Relaxed point defects in Ga2GeMgP4 (I-4)

Each is one defect in a periodic cell, named by the atoms that it adds and removes. Nearby atoms may have rearranged, and its site needn't be the most stable one. Unless it was free, the lattice is the bulk crystal's, which may come from another functional.

One interstitial P atom (Ga12Ge6Mg6P25, charge +2, atomic moments summing to 0.6 μB), loosely relaxed in r2SCAN:
49
Lattice="2.7599 -8.2797 -5.5482 2.7599 8.2797 -5.5482 8.2797 -2.7599 5.5482" pbc="T T T"
Mg 8.291 -0.1 -8.334
Ga 5.497 2.699 -8.343
Ga 5.493 -2.833 -7.364
P 4.235 1.291 -6.965
P 6.941 -1.335 -6.648
P 4.068 -4.298 -6.469
Ge 11.045 -0.041 -5.578
Ga 8.269 2.75 -5.558
Ga 8.342 -2.824 -5.414
Ge 5.49 0.048 -5.439
Ge 5.571 -5.665 -5.342
P 12.39 -4.194 -4.605
P 4.06 4.227 -4.525
P 9.695 -1.352 -4.158
P 6.907 1.368 -4.157
P 4.056 -6.969 -4.144
P 6.963 -4.261 -4.104
P 4.116 -1.298 -4.123
P 2.114 4.953 -3.997
Mg 11.071 -2.932 -2.799
Ga 8.245 -0.043 -2.842
Ga 2.777 0.069 -2.808
Mg 5.369 2.83 -2.836
Mg 10.978 2.763 -2.802
Ga 8.28 -5.593 -2.712
Mg 5.526 -2.791 -2.746
P 9.606 -9.605 -1.492
P 1.463 -1.315 -1.481
P 6.848 4.282 -1.491
P 4.051 -4.239 -1.394
P 6.983 -1.358 -1.366
P 9.504 1.335 -1.444
P 6.934 -6.925 -1.329
P 9.599 -4.25 -1.304
P 4.055 1.375 -1.333
Ge 8.049 2.743 -0.251
Ge 2.822 -2.683 -0.173
Ga 10.948 -0.155 -0.226
Ga 5.54 0.005 -0.056
Ge 8.282 -2.774 -0.027
Ga 10.93 -5.491 0.218
P 6.853 -4.068 1.301
P 9.697 -1.455 1.295
P 4.17 -1.431 1.254
P 6.84 1.474 1.302
P 9.616 -7.044 1.416
Ga 5.526 -2.717 2.675
Mg 8.42 0.157 2.661
Ga 8.33 -2.663 5.333

One interstitial Mg atom (Ga12Ge6Mg7P24, charge +2), loosely relaxed in r2SCAN:
49
Lattice="2.7599 -8.2797 -5.5482 2.7599 8.2797 -5.5482 8.2797 -2.7599 5.5482" pbc="T T T"
Ga 5.528 -2.753 -8.323
Mg 8.263 -0.008 -8.315
P 4.258 -4.072 -6.858
P 6.82 -1.421 -6.886
P 4.244 1.405 -6.921
Ga 8.276 -2.746 -5.556
Ge 5.515 -0.013 -5.56
Ga 8.267 2.746 -5.564
Ga 2.903 2.763 -5.558
Ga 2.778 -8.258 -5.533
Ge 5.527 -5.513 -5.525
Ga 2.768 -2.779 -5.53
P 4.122 -6.822 -4.196
P 6.967 -4.22 -4.206
P 12.481 -4.176 -4.178
P 4.081 -1.288 -4.208
P 9.641 -1.324 -4.214
P 6.906 1.317 -4.227
P 4.127 4.232 -4.186
Mg 5.462 -2.811 -2.851
Ga 8.271 -0.001 -2.895
Ga 2.78 -5.516 -2.789
Mg 11.035 -2.752 -2.767
Mg 5.533 2.763 -2.782
Ga 8.227 -5.513 -2.721
Ga 2.786 -0.033 -2.717
P 9.615 -4.218 -1.359
P 6.936 -1.399 -1.396
P 4.051 1.382 -1.362
P 9.614 1.394 -1.394
P 6.958 4.214 -1.374
P 9.568 -9.721 -1.32
P 6.96 -6.886 -1.337
P 4.066 -4.181 -1.343
P 1.445 -1.343 -1.328
Ge 8.283 -8.283 0
Ge 8.271 -2.898 -0.015
Ge 2.768 -2.764 -0.012
Ga 5.382 0.001 -0.008
Ge 8.294 2.903 -0.011
Mg 8.278 -0.003 0.06
P 9.709 -6.992 1.338
P 6.859 1.487 1.347
P 6.832 -4.097 1.356
P 4.155 -1.46 1.358
P 9.699 -1.488 1.35
Mg 8.348 -5.489 2.713
Ga 5.525 -2.741 2.759
Mg 8.289 0.009 2.952

One interstitial Mg atom (Ga12Ge6Mg7P24, charge +1, atomic moments summing to 0.5 μB), loosely relaxed in r2SCAN:
49
Lattice="2.7599 -8.2797 -5.5482 2.7599 8.2797 -5.5482 8.2797 -2.7599 5.5482" pbc="T T T"
Ga 5.529 -2.747 -8.32
Mg 8.269 -0.013 -8.319
P 4.257 -4.065 -6.855
P 6.826 -1.418 -6.877
P 4.24 1.407 -6.912
Ge 5.503 -0.02 -5.554
Ga 8.261 2.749 -5.571
Ga 2.775 -8.259 -5.537
Ge 5.525 -5.507 -5.534
Ga 2.775 -2.791 -5.536
Ga 8.261 -2.752 -5.545
Ge 11.037 -0.012 -5.546
Ga 2.897 2.755 -5.546
P 4.12 -6.824 -4.195
P 6.967 -4.228 -4.186
P 12.485 -4.169 -4.176
P 4.071 -1.294 -4.2
P 9.629 -1.324 -4.202
P 6.901 1.331 -4.24
P 4.129 4.236 -4.181
Ga 8.252 0.013 -2.896
Ga 2.776 -5.521 -2.789
Mg 5.473 -2.794 -2.843
Mg 11.032 -2.759 -2.756
Mg 5.538 2.769 -2.775
Ga 8.253 -5.52 -2.721
Ga 2.789 -0.018 -2.721
P 9.652 -4.256 -1.353
P 4.062 -4.174 -1.357
P 6.915 -1.359 -1.404
P 4.049 1.397 -1.36
P 9.623 1.387 -1.386
P 6.95 4.231 -1.362
P 9.567 -9.721 -1.332
P 6.963 -6.887 -1.339
P 1.448 -1.339 -1.333
Ga 5.387 0.01 -0.052
Ge 8.273 -2.918 -0.034
Ge 2.768 -2.761 -0.01
Ge 8.29 2.899 -0.011
Mg 8.28 -0.017 0.056
P 9.706 -6.997 1.337
P 4.165 -1.45 1.342
P 6.819 -4.124 1.37
P 9.716 -1.474 1.363
P 6.86 1.471 1.35
Mg 8.345 -5.495 2.719
Ga 5.52 -2.748 2.746
Mg 8.304 0.011 2.946

One interstitial Ga atom (Ga13Ge6Mg6P24, charge +3), relaxed in r2SCAN:
49
Lattice="2.7599 -8.2797 -5.5482 2.7599 8.2797 -5.5482 8.2797 -2.7599 5.5482" pbc="T T T"
Mg 8.288 -0.008 -8.27
Ga 5.512 2.802 -8.271
Ga 5.485 -2.79 -8.144
P 4.153 -4.162 -6.851
P 6.816 -1.405 -6.86
P 4.23 1.388 -6.899
Ga 2.775 -8.084 -5.478
Ge 5.494 -5.53 -5.506
Ga 8.245 -2.773 -5.538
Ge 5.504 -0.019 -5.526
Ge 11.034 0.001 -5.54
Ga 8.285 2.733 -5.536
P 12.451 -4.291 -4.242
P 6.914 -4.213 -4.202
P 9.648 -1.354 -4.225
P 4.087 -1.34 -4.207
P 6.912 1.312 -4.206
P 4.082 4.231 -4.199
P 4.128 -6.788 -4.088
Ga 8.239 -0.081 -2.9
Ga 2.759 -0.014 -2.857
Ga 8.217 -5.511 -2.756
Mg 5.542 -2.735 -2.775
Mg 11.023 -2.768 -2.744
Mg 5.456 2.636 -2.726
Ga 8.291 5.484 -2.743
P 9.571 -4.2 -1.352
P 6.885 4.171 -1.385
P 9.561 -9.706 -1.327
P 6.97 -6.868 -1.311
P 4.12 -4.176 -1.333
P 6.993 -1.306 -1.339
P 3.97 1.262 -1.303
P 9.506 1.314 -1.281
P 1.491 -1.341 -1.206
Ga 11.03 2.706 -0.129
Ga 11.005 -5.528 0.005
Ge 8.253 -2.792 -0.034
Ga 10.98 -0.22 0.007
Ga 5.506 -0.018 0.004
Ge 8.044 2.727 0.008
Ge 2.963 -2.762 0.07
P 6.831 -4.058 1.335
P 9.707 -7.001 1.358
P 9.604 -1.512 1.386
P 4.234 -1.422 1.432
P 6.77 1.419 1.396
Mg 8.275 -5.513 2.629
Mg 8.23 -0.009 2.782

One interstitial Ga atom (Ga13Ge6Mg6P24, charge +1), relaxed in r2SCAN:
49
Lattice="2.7599 -8.2797 -5.5482 2.7599 8.2797 -5.5482 8.2797 -2.7599 5.5482" pbc="T T T"
Ga 5.625 -2.774 -8.342
P 4.26 -4.151 -6.88
P 6.854 -1.426 -6.881
P 4.249 1.42 -6.893
Ge 5.541 -0.007 -5.555
Ge 11.042 -0.011 -5.552
Ga 2.77 2.752 -5.568
Ge 5.604 -5.605 -5.525
Ga 2.787 -2.778 -5.466
Ga 8.293 -2.781 -5.545
Ga 8.271 2.769 -5.544
P 12.503 -4.196 -4.265
P 4.13 -6.856 -4.199
P 6.957 -4.231 -4.21
P 4.144 -1.316 -4.198
P 9.623 -1.315 -4.212
P 6.943 1.301 -4.21
P 4.134 4.188 -4.238
Mg 5.537 -8.302 -2.777
Ga 2.788 -5.533 -2.79
Ga 8.212 -5.538 -2.759
Mg 5.547 -2.784 -2.782
Mg 11.064 -2.686 -2.779
Ga 2.776 -0.011 -2.807
Ga 8.276 -0.006 -2.8
Mg 5.518 2.731 -2.792
Ga 8.26 5.511 -2.801
Ga 11.062 -5.53 -2.725
P 9.556 -9.707 -1.364
P 4.078 -4.182 -1.364
P 1.47 -1.342 -1.377
P 6.978 -1.341 -1.362
P 4.094 1.302 -1.358
P 9.611 1.319 -1.392
P 6.954 4.177 -1.38
P 6.957 -6.879 -1.323
P 9.583 -4.166 -1.314
Ga 5.488 -0.069 -0.064
Ga 0.055 0.053 -0.078
Ge 8.286 2.747 -0.124
Ge 2.773 -2.767 -0.032
Ge 8.222 -2.717 0.02
P 4.167 -1.463 1.326
P 9.714 -1.454 1.322
P 6.841 1.416 1.296
P 9.699 -7.001 1.35
P 6.853 -4.063 1.355
Mg 8.293 -5.512 2.745
Mg 8.284 -0.096 2.761

One interstitial Ga atom (Ga13Ge6Mg6P24, charge +2, atomic moments summing to 0.5 μB), relaxed in r2SCAN:
49
Lattice="2.7599 -8.2797 -5.5482 2.7599 8.2797 -5.5482 8.2797 -2.7599 5.5482" pbc="T T T"
Mg 8.282 -0.019 -8.282
Ga 5.508 2.767 -8.281
Ga 5.499 -2.773 -8.167
P 4.17 -4.143 -6.852
P 4.226 1.359 -6.901
P 6.828 -1.411 -6.846
Ga 2.778 -8.101 -5.495
Ge 5.514 -5.518 -5.514
Ga 8.258 -2.761 -5.525
Ge 5.503 -0.027 -5.524
Ge 11.029 -0.003 -5.533
Ga 8.273 2.725 -5.532
P 6.928 -4.21 -4.194
P 12.45 -4.242 -4.215
P 4.086 -1.337 -4.192
P 9.634 -1.334 -4.196
P 6.907 1.303 -4.194
P 4.071 4.199 -4.205
P 4.141 -6.793 -4.117
Ga 8.218 -5.532 -2.755
Mg 5.522 -2.764 -2.772
Ga 8.221 -0.068 -2.848
Ga 2.772 0.004 -2.824
Mg 11 -2.777 -2.743
Mg 5.484 2.687 -2.739
Ga 8.287 5.508 -2.744
P 6.884 4.207 -1.382
P 9.567 -9.683 -1.331
P 6.957 -6.88 -1.307
P 4.108 -4.209 -1.339
P 9.559 -4.211 -1.343
P 1.479 -1.346 -1.261
P 6.967 -1.344 -1.335
P 4.014 1.305 -1.317
P 9.522 1.309 -1.3
Ga 11.013 2.725 -0.109
Ga 11.011 -5.53 0.015
Ge 2.935 -2.772 0.046
Ge 8.241 -2.807 -0.015
Ga 10.996 -0.216 0.008
Ga 5.506 -0.015 -0.001
Ge 8.061 2.746 -0.005
P 6.819 -4.072 1.348
P 9.708 -7.005 1.359
P 9.615 -1.52 1.38
P 4.223 -1.425 1.404
P 6.779 1.419 1.381
Mg 8.27 -5.529 2.648
Mg 8.251 0.002 2.772

One interstitial Ge atom (Ga12Ge7Mg6P24, charge +4), loosely relaxed in r2SCAN:
49
Lattice="2.7599 -8.2797 -5.5482 2.7599 8.2797 -5.5482 8.2797 -2.7599 5.5482" pbc="T T T"
Ga 5.529 -2.734 -8.324
Mg 8.243 -0.014 -8.307
P 4.306 1.418 -6.963
P 4.273 -4.058 -6.859
P 6.811 -1.419 -6.868
Ga 8.278 -2.728 -5.563
Ge 5.506 -0.005 -5.574
Ga 3.028 2.744 -5.563
Ga 8.258 2.734 -5.571
Ga 2.774 -8.224 -5.527
Ge 5.526 -5.502 -5.52
Ga 2.769 -2.807 -5.519
P 4.143 -6.817 -4.206
P 7.016 -4.243 -4.204
P 12.49 -4.142 -4.163
P 9.67 -1.347 -4.223
P 4.015 -1.227 -4.224
P 6.884 1.317 -4.239
P 4.135 4.251 -4.177
Ga 8.279 -0.007 -2.988
Mg 5.467 -2.759 -2.899
Ga 2.841 -5.489 -2.809
Mg 5.541 2.768 -2.788
Mg 11.042 -2.74 -2.739
Ga 8.181 -5.532 -2.645
Ga 2.758 -0.067 -2.634
P 9.652 -4.274 -1.38
P 4.112 -4.141 -1.355
P 4.016 1.414 -1.395
P 6.934 4.266 -1.409
P 9.573 -9.72 -1.349
P 6.945 -6.927 -1.311
P 1.395 -1.369 -1.298
P 7.038 -1.357 -1.266
P 9.499 1.317 -1.27
Ge 8.307 -8.292 0.001
Ge 8.279 -3.045 -0.009
Ge 2.778 -2.766 -0.02
Ga 5.255 0.01 -0.022
Ge 8.282 3.033 -0.028
Ge 8.263 -0.008 0.148
P 9.702 -1.513 1.208
P 6.836 1.515 1.193
P 9.716 -7.004 1.348
P 6.817 -4.163 1.397
P 4.138 -1.464 1.366
Mg 8.345 -5.556 2.747
Ga 5.534 -2.732 2.737
Mg 8.291 0.037 2.974

One interstitial Ge atom (Ga12Ge7Mg6P24, charge +2), relaxed in r2SCAN:
49
Lattice="2.7599 -8.2797 -5.5482 2.7599 8.2797 -5.5482 8.2797 -2.7599 5.5482" pbc="T T T"
Ga 5.623 -2.648 -8.209
P 4.339 1.307 -7.02
P 4.227 -4.099 -6.91
P 6.912 -1.348 -6.837
Ga 2.926 2.586 -5.741
Ge 5.554 -5.554 -5.573
Ga 2.765 8.251 -5.557
Ga 8.262 -2.739 -5.496
Ge 5.557 -0.005 -5.521
Ge 10.996 -0.008 -5.518
P 4.107 -6.829 -4.25
P 4.069 4.227 -4.264
P 12.428 -4.254 -4.242
P 6.946 -4.247 -4.205
P 4.106 -1.314 -4.218
P 9.61 -1.304 -4.153
P 6.945 1.332 -4.197
Mg 5.541 -8.23 -2.805
Ga 2.803 -5.498 -2.843
Mg 5.512 -2.791 -2.798
Mg 11.021 -2.804 -2.8
Ga 2.783 -0.011 -2.775
Ga 8.224 -0.025 -2.772
Mg 5.446 2.729 -2.838
Mg 11.024 2.741 -2.783
Ga 8.214 5.516 -2.836
Ga 8.284 -5.526 -2.742
P 4.057 -4.188 -1.361
P 6.941 -1.368 -1.353
P 1.432 -1.338 -1.388
P 4.083 1.32 -1.357
P 6.807 4.254 -1.444
P 9.452 -9.814 -1.258
P 6.978 -6.865 -1.335
P 9.577 -4.164 -1.335
P 9.527 1.339 -1.344
Ge 8.107 2.884 -0.16
Ge 2.762 -2.737 -0.065
Ga 5.521 -5.511 -0.018
Ga 11.008 -5.506 0.002
Ge 8.235 -2.771 -0.012
Ga 5.51 -0.04 -0.016
P 9.683 -6.981 1.334
P 4.138 -1.437 1.32
P 9.717 -1.439 1.308
P 6.891 1.436 1.343
P 6.842 -4.072 1.36
Ge 9.624 1.267 1.353
Mg 8.15 -0.184 2.973

One interstitial Ge atom (Ga12Ge7Mg6P24, charge +3, atomic moments summing to 0.5 μB), relaxed in r2SCAN:
49
Lattice="2.7599 -8.2797 -5.5482 2.7599 8.2797 -5.5482 8.2797 -2.7599 5.5482" pbc="T T T"
Ga 5.525 -2.736 -8.321
Mg 8.252 -0.015 -8.317
P 4.257 -4.064 -6.865
P 6.815 -1.418 -6.877
P 4.271 1.403 -6.939
Ga 8.276 -2.73 -5.564
Ge 5.508 -0.015 -5.568
Ga 8.257 2.727 -5.581
Ga 2.991 2.758 -5.551
Ga 2.784 -8.234 -5.532
Ge 5.52 -5.497 -5.526
Ga 2.772 -2.797 -5.518
P 4.136 -6.814 -4.203
P 6.986 -4.217 -4.206
P 12.493 -4.135 -4.162
P 4.06 -1.268 -4.206
P 9.66 -1.336 -4.23
P 6.89 1.317 -4.242
P 4.14 4.253 -4.171
Ga 8.275 -0.002 -2.964
Mg 5.477 -2.779 -2.851
Ga 2.805 -5.512 -2.795
Mg 5.544 2.766 -2.781
Ga 8.195 -5.51 -2.685
Mg 11.024 -2.744 -2.743
Ga 2.779 -0.06 -2.674
P 9.635 -4.259 -1.362
P 4.086 -4.164 -1.352
P 4.025 1.408 -1.384
P 6.943 4.253 -1.393
P 9.578 -9.721 -1.345
P 6.955 -6.911 -1.337
P 1.42 -1.36 -1.314
P 7.003 -1.359 -1.314
P 9.54 1.345 -1.307
Ge 8.3 -8.288 -0.009
Ge 8.269 -3.007 0.002
Ge 2.776 -2.766 -0.015
Ga 5.299 0.011 -0.022
Ge 8.289 3.002 -0.012
Ge 8.271 -0.006 0.121
P 6.846 1.512 1.248
P 9.712 -7.004 1.344
P 9.703 -1.508 1.26
P 6.811 -4.163 1.383
P 4.145 -1.465 1.358
Mg 8.344 -5.539 2.74
Ga 5.532 -2.74 2.741
Mg 8.295 0.021 2.948

One interstitial Ge atom (Ga12Ge7Mg6P24, charge +1, atomic moments summing to 0.6 μB), loosely relaxed in r2SCAN:
49
Lattice="2.7599 -8.2797 -5.5482 2.7599 8.2797 -5.5482 8.2797 -2.7599 5.5482" pbc="T T T"
Ga 5.611 -2.682 -8.116
P 4.367 1.215 -7.015
P 4.222 -4.099 -6.826
P 6.919 -1.346 -6.795
Ge 5.545 -5.543 -5.528
Ga 2.746 -2.76 -5.496
Ge 5.563 -0.028 -5.481
Ge 11.029 -0.021 -5.522
Ga 8.275 2.738 -5.531
Ga 8.231 -2.712 -5.442
P 12.433 -4.301 -4.304
P 3.994 4.232 -4.303
P 4.109 -6.851 -4.225
P 6.936 -4.24 -4.16
P 4.11 -1.317 -4.172
P 9.645 -1.317 -4.135
P 6.953 1.311 -4.143
Mg 5.406 2.771 -2.873
Mg 5.546 -8.257 -2.788
Ga 2.795 -5.534 -2.808
Mg 11.034 -2.886 -2.809
Mg 5.496 -2.803 -2.751
Ga 2.766 0.005 -2.779
Mg 11.026 2.729 -2.753
Ga 8.287 -5.553 -2.748
Ga 8.261 -0.049 -2.724
P 6.674 4.41 -1.513
P 1.448 -1.339 -1.389
P 4.063 1.358 -1.371
P 9.545 -9.73 -1.328
P 6.977 -6.884 -1.317
P 4.046 -4.215 -1.324
P 9.58 -4.213 -1.316
P 6.952 -1.392 -1.33
P 9.6 1.292 -1.309
Ga 11.155 -0.327 -0.258
Ge 7.987 2.949 -0.323
Ge 8.239 -2.823 0.014
Ge 2.751 -2.735 -0.044
Ga 5.509 0.001 -0.046
Ge 9.739 1.467 1.135
P 9.692 -1.49 1.303
P 4.155 -1.401 1.287
P 6.865 1.481 1.276
P 9.687 -6.999 1.368
P 6.818 -4.091 1.392
Ga 5.462 -2.698 2.716
Mg 8.242 -0.04 2.831
Ga 8.291 -2.785 5.519

P in place of one Mg atom (Ga12Ge6Mg5P25, charge +3), relaxed in r2SCAN:
48
Lattice="2.7599 -8.2797 -5.5482 2.7599 8.2797 -5.5482 8.2797 -2.7599 5.5482" pbc="T T T"
Ga 5.467 -2.758 -8.23
P 4.153 -4.13 -6.907
P 6.792 -1.346 -6.883
P 4.209 1.43 -6.922
Ge 5.51 -5.447 -5.571
Ga 8.171 -2.731 -5.552
Ge 5.413 0.012 -5.539
Ge 11.009 0.008 -5.54
Ga 2.77 2.67 -5.517
P 4.132 -6.826 -4.253
P 6.929 -4.213 -4.215
P 12.487 -4.248 -4.245
P 4.094 -1.358 -4.22
P 9.561 -1.287 -4.231
P 6.842 1.429 -4.052
P 4.215 4.125 -4.052
Ga 2.786 -0.029 -2.854
Mg 5.51 -8.251 -2.784
Ga 2.784 -5.508 -2.813
Ga 8.242 -5.514 -2.755
Mg 5.535 -2.754 -2.78
Mg 11.028 -2.77 -2.821
P 5.53 2.762 -2.761
Ga 8.311 -0.006 -2.68
P 4.18 1.439 -1.487
P 6.871 4.094 -1.484
P 4.09 -4.184 -1.351
P 9.586 -4.18 -1.369
P 9.49 -9.777 -1.304
P 6.93 -6.859 -1.312
P 6.995 -1.367 -1.339
P 1.525 -1.321 -1.305
P 9.661 1.343 -1.303
Ga 10.989 -5.538 -0.02
Ga 5.55 -5.435 0.013
Ge 2.868 -2.754 -0.002
Ge 8.309 -2.783 -0.01
Ga 0.014 0 -0.013
Ga 5.625 0.009 -0.021
Ge 8.282 2.673 0.014
P 9.683 -6.983 1.345
P 4.191 -1.381 1.316
P 6.905 -4.067 1.366
P 9.677 -1.469 1.371
P 6.851 1.443 1.379
Ga 5.519 -2.741 2.665
Mg 8.341 -5.497 2.796
Mg 8.212 -0.082 2.806

P in place of one Mg atom (Ga12Ge6Mg5P25, charge +1), loosely relaxed in r2SCAN:
48
Lattice="2.7599 -8.2797 -5.5482 2.7599 8.2797 -5.5482 8.2797 -2.7599 5.5482" pbc="T T T"
Ga 5.412 -2.692 -8.32
Mg 8.258 0.007 -8.331
P 4.194 -4.113 -6.891
P 6.776 -1.38 -6.893
P 4.234 1.444 -6.854
Ga 8.182 -2.803 -5.604
Ge 11.016 -0.02 -5.559
Ge 5.529 -5.49 -5.538
Ga 2.753 -2.771 -5.53
Ge 5.518 0.029 -5.496
Ga 2.804 2.801 -5.505
P 12.376 -4.189 -4.284
P 9.617 -1.389 -4.267
P 4.087 -6.84 -4.232
P 6.925 -4.209 -4.178
P 4.121 -1.31 -4.18
P 4.103 4.352 -4.151
P 7.041 1.305 -4.094
Ga 8.216 5.471 -2.861
Ga 2.772 -5.519 -2.779
Ga 8.275 -5.516 -2.753
Mg 11.053 -2.748 -2.762
Ga 2.817 0.058 -2.812
P 5.491 2.677 -2.822
Mg 5.523 -2.755 -2.733
Ga 8.37 -0.087 -2.739
P 6.833 4.03 -1.489
P 9.492 -9.765 -1.367
P 1.495 -1.263 -1.372
P 9.641 1.335 -1.351
P 6.95 -6.867 -1.339
P 4.056 -4.174 -1.316
P 9.604 -4.18 -1.335
P 7.013 -1.36 -1.317
P 4.173 1.396 -1.337
Ga 5.545 -5.486 0.014
Ge 8.329 -2.76 0.021
Ge 2.765 -2.702 -0.02
Ga 5.588 -0.014 0.03
Ge 8.233 2.672 -0.048
P 9.683 -6.997 1.347
P 4.167 -1.423 1.328
P 6.894 -4.068 1.354
P 9.725 -1.409 1.358
P 6.865 1.436 1.381
Mg 8.328 -5.495 2.78
Mg 8.25 -0.054 2.811
Ga 8.252 -2.756 5.515

P in place of one Mg atom (Ga12Ge6Mg5P25, charge +2, atomic moments summing to 0.5 μB), loosely relaxed in r2SCAN:
48
Lattice="2.7599 -8.2797 -5.5482 2.7599 8.2797 -5.5482 8.2797 -2.7599 5.5482" pbc="T T T"
Ga 5.452 -2.728 -8.287
P 4.185 -4.121 -6.904
P 6.785 -1.363 -6.886
P 4.222 1.431 -6.895
Ge 5.527 -5.471 -5.559
Ga 8.181 -2.767 -5.58
Ge 5.461 0.021 -5.515
Ge 11.007 -0.006 -5.548
Ga 2.792 2.736 -5.518
P 12.437 -4.214 -4.262
P 4.116 -6.832 -4.245
P 6.929 -4.21 -4.197
P 4.106 -1.334 -4.198
P 9.579 -1.333 -4.245
P 6.929 1.371 -4.063
P 4.155 4.257 -4.136
Mg 5.506 -8.262 -2.781
Ga 2.78 -5.516 -2.798
Ga 8.259 -5.516 -2.753
Mg 5.53 -2.755 -2.757
Mg 11.033 -2.76 -2.795
Ga 2.803 0.024 -2.837
P 5.512 2.713 -2.772
Ga 8.327 -0.04 -2.707
P 6.862 4.05 -1.474
P 1.507 -1.282 -1.353
P 4.184 1.395 -1.396
P 9.493 -9.764 -1.336
P 6.935 -6.858 -1.32
P 4.069 -4.176 -1.337
P 9.597 -4.184 -1.348
P 7.002 -1.366 -1.323
P 9.647 1.339 -1.331
Ga 5.537 -5.453 0.018
Ga 11.018 -5.538 0
Ge 8.32 -2.773 0.007
Ge 2.804 -2.721 -0.025
Ga 5.603 -0.017 0.02
Ge 8.267 2.674 -0.009
P 9.684 -6.993 1.344
P 4.169 -1.414 1.327
P 6.897 -4.066 1.363
P 9.704 -1.435 1.357
P 6.859 1.439 1.381
Ga 5.485 -2.776 2.684
Mg 8.333 -5.497 2.785
Mg 8.237 -0.065 2.807
Ga 8.277 -2.754 5.521

P in place of one Ga atom (Ga11Ge6Mg6P25, charge +2), relaxed in r2SCAN:
48
Lattice="2.7599 -8.2797 -5.5482 2.7599 8.2797 -5.5482 8.2797 -2.7599 5.5482" pbc="T T T"
Ga 5.514 -2.769 -8.326
Mg 8.324 -0.028 -8.289
P 4.273 1.485 -6.995
P 4.216 -4.108 -6.873
P 6.841 -1.44 -6.906
Ge 5.591 0.009 -5.578
Ga 8.306 2.701 -5.556
Ge 5.449 5.523 -5.564
Ge 5.539 -5.459 -5.512
Ga 8.286 -2.777 -5.55
Ga 13.718 -2.782 -5.521
Ga 2.839 -2.729 -5.535
Ge 11.047 -0.083 -5.526
P 6.965 -4.205 -4.161
P 12.43 -4.249 -4.188
P 9.605 -1.331 -4.181
P 4.121 -1.225 -4.217
P 6.925 1.328 -4.205
P 4.092 4.194 -4.212
P 4.049 -6.771 -4.092
P 2.759 -5.516 -2.783
Ga 8.321 -5.53 -2.766
Mg 11.027 -2.79 -2.787
Mg 5.521 -2.727 -2.831
Ga 8.252 -0.013 -2.788
Ga 2.748 0.054 -2.779
Mg 11.02 2.79 -2.752
Ga 8.255 5.489 -2.786
Mg 5.489 2.751 -2.749
P 9.593 -9.714 -1.357
P 4.013 -4.229 -1.444
P 6.951 -1.349 -1.351
P 9.547 1.356 -1.381
P 7.042 -6.887 -1.316
P 9.604 -4.197 -1.3
P 1.431 -1.286 -1.335
P 4.028 1.349 -1.288
P 6.961 4.165 -1.344
Ge 8.277 -2.75 -0.017
Ga 5.518 -0.004 0.007
Ga 11.005 0.072 -0.037
Ge 8.253 2.743 -0.006
P 6.851 -4.069 1.308
P 4.165 -1.489 1.306
P 9.715 -1.432 1.295
P 9.769 -7.022 1.439
P 6.866 1.431 1.354
Mg 8.302 -0.007 2.763

P in place of one Ga atom (Ga11Ge6Mg6P25, charge +1, atomic moments summing to 0.5 μB), loosely relaxed in r2SCAN:
48
Lattice="2.7599 -8.2797 -5.5482 2.7599 8.2797 -5.5482 8.2797 -2.7599 5.5482" pbc="T T T"
Ga 5.535 -2.745 -8.323
Mg 8.276 -0.003 -8.308
P 4.227 -4.093 -6.901
P 6.836 -1.421 -6.869
P 4.303 1.437 -6.862
Ga 2.817 -2.704 -5.59
Ga 8.25 2.676 -5.587
Ge 5.442 5.494 -5.575
Ge 5.552 -5.462 -5.547
Ga 8.312 -2.752 -5.549
Ga 13.735 -2.744 -5.517
Ge 5.534 -0.048 -5.485
Ge 11.053 -0.034 -5.534
P 6.976 -4.197 -4.193
P 12.442 -4.214 -4.175
P 9.639 -1.31 -4.176
P 6.933 1.297 -4.182
P 4.089 4.191 -4.19
P 4.059 -6.708 -4.131
P 4.095 -1.338 -4.144
P 2.702 -5.499 -2.85
Ga 8.317 -5.517 -2.788
Mg 5.535 -2.788 -2.787
Ga 2.745 0.004 -2.768
Ga 8.28 -0.006 -2.767
Mg 5.514 2.749 -2.756
Ga 8.252 5.498 -2.798
Mg 11.077 -2.726 -2.747
P 3.981 -4.256 -1.467
P 9.583 -9.699 -1.36
P 9.594 -4.152 -1.353
P 7.023 -6.875 -1.349
P 1.411 -1.298 -1.318
P 6.96 -1.35 -1.349
P 4.047 1.333 -1.325
P 9.589 1.338 -1.343
P 6.976 4.168 -1.34
Ge 8.266 -2.768 -0.015
Ga 5.517 -0.006 -0.005
Ga 11.027 0.004 0.001
Ge 8.282 2.754 0.002
P 9.781 -6.928 1.344
P 6.819 -4.09 1.291
P 4.142 -1.48 1.302
P 9.693 -1.472 1.331
P 6.874 1.435 1.346
Mg 8.258 -5.497 2.776
Mg 8.302 -0.007 2.766

Mg in place of one P atom (Ga12Ge6Mg7P23, charge +1), loosely relaxed in r2SCAN:
48
Lattice="2.7599 -8.2797 -5.5482 2.7599 8.2797 -5.5482 8.2797 -2.7599 5.5482" pbc="T T T"
Ga 5.561 -2.777 -8.281
Ga 5.488 2.513 -8.113
P 6.853 -1.311 -6.969
P 4.366 -4.161 -6.774
P 4.098 1.329 -6.741
Ga 8.327 -2.669 -5.613
Ge 10.977 0.016 -5.566
Ga 2.874 -2.754 -5.487
Ge 5.524 -0.047 -5.493
Ge 5.533 5.497 -5.514
Ge 5.819 -5.66 -5.393
Mg 3.24 -5.934 -5.206
P 7.107 -4.125 -4.21
P 9.646 -1.301 -4.199
P 6.976 1.283 -4.217
P 4.104 4.21 -4.181
P 12.346 -4.35 -4.124
P 4.165 -1.346 -4.094
Mg 5.142 -7.896 -3.094
Ga 8.348 -5.498 -2.772
Ga 8.282 -0.025 -2.769
Mg 5.619 2.8 -2.835
Mg 5.585 -2.855 -2.741
Mg 11.003 -2.783 -2.75
Ga 2.845 0.043 -2.726
P 6.936 -6.867 -1.457
P 4.271 1.337 -1.401
P 7.011 4.223 -1.352
P 9.644 -9.692 -1.291
P 4.051 -4.24 -1.348
P 9.65 -4.246 -1.266
P 7.036 -1.415 -1.318
P 1.502 -1.316 -1.297
P 9.595 1.321 -1.339
Ga 5.545 -5.556 -0.018
Ge 8.345 -2.8 0.042
Ga 5.564 -0.071 -0.02
Ge 8.227 2.693 -0.028
Ga 10.842 5.185 -0.006
Ga 10.995 0.004 0.083
P 9.773 -7.064 1.381
P 6.874 -4.079 1.353
P 9.71 -1.482 1.427
P 4.08 -1.345 1.367
P 6.863 1.401 1.353
Ga 5.502 -2.729 2.725
Mg 8.316 -5.528 2.802
Mg 8.362 0.067 2.775
